Relaxed structures: I41/amd Mo2N(001) on P-6m2 ZrTe(10-10)

4 cells of Mo2N(001) on 5 of ZrTe(10-10), with [010] along [2-423]; the film is strained by +1.8% and −0.5% in the plane and +0.8% along its normal. The learned potential PET-MAD placed the film on the substrate, for up to three pairs of terminations. DFT then relaxed up to 6 Å on each side of the interface, with the rest of the substrate held and the rest of the film rigid, and the same atoms of each slab alone.

The strained slab of I41/amd Mo2N(001) alone (48 Mo and 24 N atoms), relaxed in r2SCAN+rVV10:
72
Lattice="-7.5708 3.8735 0 -3.7854 -7.747 0 0 0 24" pbc="T T F"
N -5.862 -5.013 6.815
N -9.647 -3.076 6.815
N -3.969 -1.139 6.815
N -7.754 0.797 6.815
Mo -4.911 -3.077 7.09
Mo -8.697 -1.141 7.09
Mo -3.019 0.796 7.09
Mo -6.804 2.733 7.09
Mo -3.971 -5.986 7.197
Mo -7.756 -4.05 7.197
Mo -2.078 -2.113 7.197
Mo -5.864 -0.176 7.197
Mo -3.021 -4.047 8.803
Mo -6.806 -2.11 8.803
Mo -1.128 -0.173 8.803
Mo -4.913 1.764 8.803
Mo -5.872 -5.026 8.972
Mo -9.658 -3.09 8.971
Mo -3.98 -1.153 8.972
Mo -7.765 0.784 8.971
N -4.923 -3.092 9.091
N -8.709 -1.155 9.091
N -3.03 0.782 9.091
N -6.816 2.719 9.091
N -3.026 -4.061 10.921
N -6.811 -2.125 10.921
N -1.133 -0.188 10.921
N -4.919 1.749 10.921
Mo -3.974 -5.993 10.98
Mo -7.758 -4.056 10.98
Mo -2.081 -2.119 10.98
Mo -5.866 -0.183 10.98
Mo -4.918 -3.099 11.177
Mo -8.704 -1.163 11.177
Mo -3.026 0.774 11.177
Mo -6.811 2.711 11.177
Mo -5.863 -5.026 12.831
Mo -9.648 -3.089 12.831
Mo -3.97 -1.153 12.831
Mo -7.756 0.784 12.831
Mo -3.018 -4.086 12.985
Mo -6.804 -2.15 12.985
Mo -1.126 -0.213 12.985
Mo -4.911 1.724 12.985
N -3.986 -6.027 13.065
N -7.772 -4.09 13.065
N -2.094 -2.153 13.065
N -5.879 -0.216 13.065
N -5.894 -5.045 14.904
N -9.68 -3.108 14.904
N -4.002 -1.171 14.904
N -7.787 0.765 14.904
Mo -4.966 -3.091 15.022
Mo -8.752 -1.154 15.022
Mo -3.074 0.783 15.022
Mo -6.859 2.719 15.022
Mo -3.967 -6.005 15.163
Mo -7.752 -4.068 15.163
Mo -2.074 -2.131 15.163
Mo -5.859 -0.195 15.163
Mo -3.057 -4.053 16.838
Mo -6.842 -2.116 16.838
Mo -1.164 -0.179 16.838
Mo -4.95 1.757 16.838
Mo -5.763 -5.076 16.897
Mo -9.549 -3.139 16.897
Mo -3.871 -1.203 16.897
Mo -7.656 0.734 16.897
N -4.978 -3.067 17.18
N -8.763 -1.13 17.18
N -3.085 0.807 17.18
N -6.87 2.743 17.18
